Relaxed structures from a DFT study of As substituting for Si at the coincidence interface of tetragonal MoSi2(110) with Ti-terminated TiN(111)

They can include metastable forms and reference structures, such as a clean host or a free molecule. Learned potentials proposed many of the starting structures, and made any amorphous part.

A slab (Mo24N27Si48Ti36, net moment 5.3 μB), relaxed in r2SCAN with the first 30 atoms held:
135
Lattice="9.0347 0 0 4.4959 7.8367 0 0 0 33.79" pbc="T T F"
N 1.582 0.814 12.535
N 4.575 0.823 12.461
N 7.62 0.825 12.458
N 3.077 3.426 12.525
N 6.094 3.425 12.522
N 9.102 3.429 12.535
N 4.577 6.044 12.522
N 7.598 6.045 12.522
N 10.599 6.021 12.461
Ti 10.594 7.78 13.434
Ti 4.599 2.537 13.63
Ti 3.063 5.188 13.63
Ti 7.581 2.528 13.669
Ti 6.103 5.179 13.734
Ti 9.111 5.2 13.676
Ti 4.539 7.78 13.669
Ti 7.618 7.778 13.676
Ti 1.567 2.552 13.761
Si 3.794 1.313 15.881
Si 8.425 1.291 15.889
Si 6.064 2.585 15.906
Si 10.635 5.1 15.881
Si 3.833 6.436 15.906
Si 8.305 6.454 15.917
Mo 3.84 3.868 16.049
Mo 8.342 3.867 16.03
Mo 6.08 7.774 16.03
Mo 10.596 7.781 15.954
Si 1.594 2.567 16.229
Si 6.069 5.159 16.208
Ti 1.579 2.557 6.501
Ti 4.593 2.563 6.504
Ti 7.601 2.563 6.503
Ti 3.081 5.171 6.504
Ti 6.09 5.17 6.504
Ti 9.1 5.17 6.503
Ti 4.581 7.782 6.503
Ti 7.584 7.782 6.503
Ti 10.6 7.782 6.504
N 3.084 1.689 7.61
N 6.099 1.689 7.606
N 9.113 1.69 7.611
N 4.585 4.3 7.612
N 7.598 4.3 7.613
N 10.608 4.296 7.61
N 6.084 6.912 7.613
N 9.093 6.911 7.607
N 12.11 6.912 7.606
Ti 1.583 0.816 8.828
Ti 4.592 0.818 8.804
Ti 7.609 0.818 8.805
Ti 3.081 3.428 8.822
Ti 6.093 3.43 8.82
Ti 9.104 3.429 8.828
Ti 4.581 6.041 8.821
Ti 7.59 6.04 8.822
Ti 10.603 6.038 8.804
N 10.598 7.782 10.044
N 1.576 2.557 10.074
N 4.58 2.564 10.066
N 7.611 2.565 10.068
N 3.078 5.159 10.066
N 6.091 5.172 10.086
N 9.097 5.159 10.066
N 4.586 7.787 10.067
N 7.576 7.786 10.066
Ti 3.087 1.688 11.316
Ti 6.101 1.704 11.27
Ti 9.103 1.684 11.323
Ti 4.595 4.305 11.335
Ti 10.609 4.3 11.316
Ti 9.075 6.9 11.271
Ti 12.122 6.907 11.27
Ti 7.588 4.3 11.351
Ti 6.08 6.904 11.35
Si 2.71 0.593 18.234
Si 7.218 0.592 18.182
Mo 4.967 1.898 18.226
Si 7.223 3.209 18.235
Si 9.471 4.517 18.234
Mo 11.726 5.826 18.226
Si 4.952 7.13 18.235
Si 9.48 7.135 18.187
Mo 9.466 1.894 18.269
Si 2.726 3.223 18.305
Si 4.937 4.503 18.296
Mo 7.229 5.831 18.266
Si 3.853 1.251 20.504
Si 8.355 1.251 20.52
Si 1.559 2.547 20.525
Si 6.083 2.543 20.502
Mo 3.83 3.862 20.518
Mo 8.347 3.862 20.509
Si 6.1 5.177 20.525
Si 10.611 5.181 20.504
Si 3.807 6.473 20.502
Si 8.338 6.473 20.518
Mo 6.078 7.78 20.509
Mo 10.595 7.781 20.498
Si 2.701 0.592 22.775
Si 7.215 0.59 22.772
Mo 4.964 1.904 22.767
Mo 9.479 1.902 22.77
Si 2.709 3.213 22.782
Si 7.228 3.213 22.774
Si 4.95 4.511 22.782
Si 9.466 4.511 22.775
Mo 7.214 5.822 22.77
Mo 11.73 5.82 22.767
Si 4.958 7.132 22.774
Si 9.479 7.134 22.771
Mo 3.829 3.862 25.017
Mo 8.346 3.862 25.016
Mo 6.077 7.78 25.016
Mo 10.594 7.78 25.016
Si 3.853 1.259 25.056
Si 8.369 1.258 25.058
Si 1.557 2.546 25.059
Si 6.075 2.546 25.057
Si 6.102 5.178 25.059
Si 10.618 5.178 25.056
Si 3.805 6.465 25.057
Si 8.324 6.465 25.058
Mo 4.963 1.903 27.209
Mo 9.481 1.903 27.209
Mo 7.212 5.821 27.21
Mo 11.729 5.82 27.209
Si 2.68 0.58 27.291
Si 7.197 0.58 27.292
Si 2.729 3.225 27.291
Si 7.247 3.225 27.293
Si 4.928 4.499 27.292
Si 9.445 4.499 27.291
Si 4.977 7.144 27.293
Si 9.495 7.144 27.292
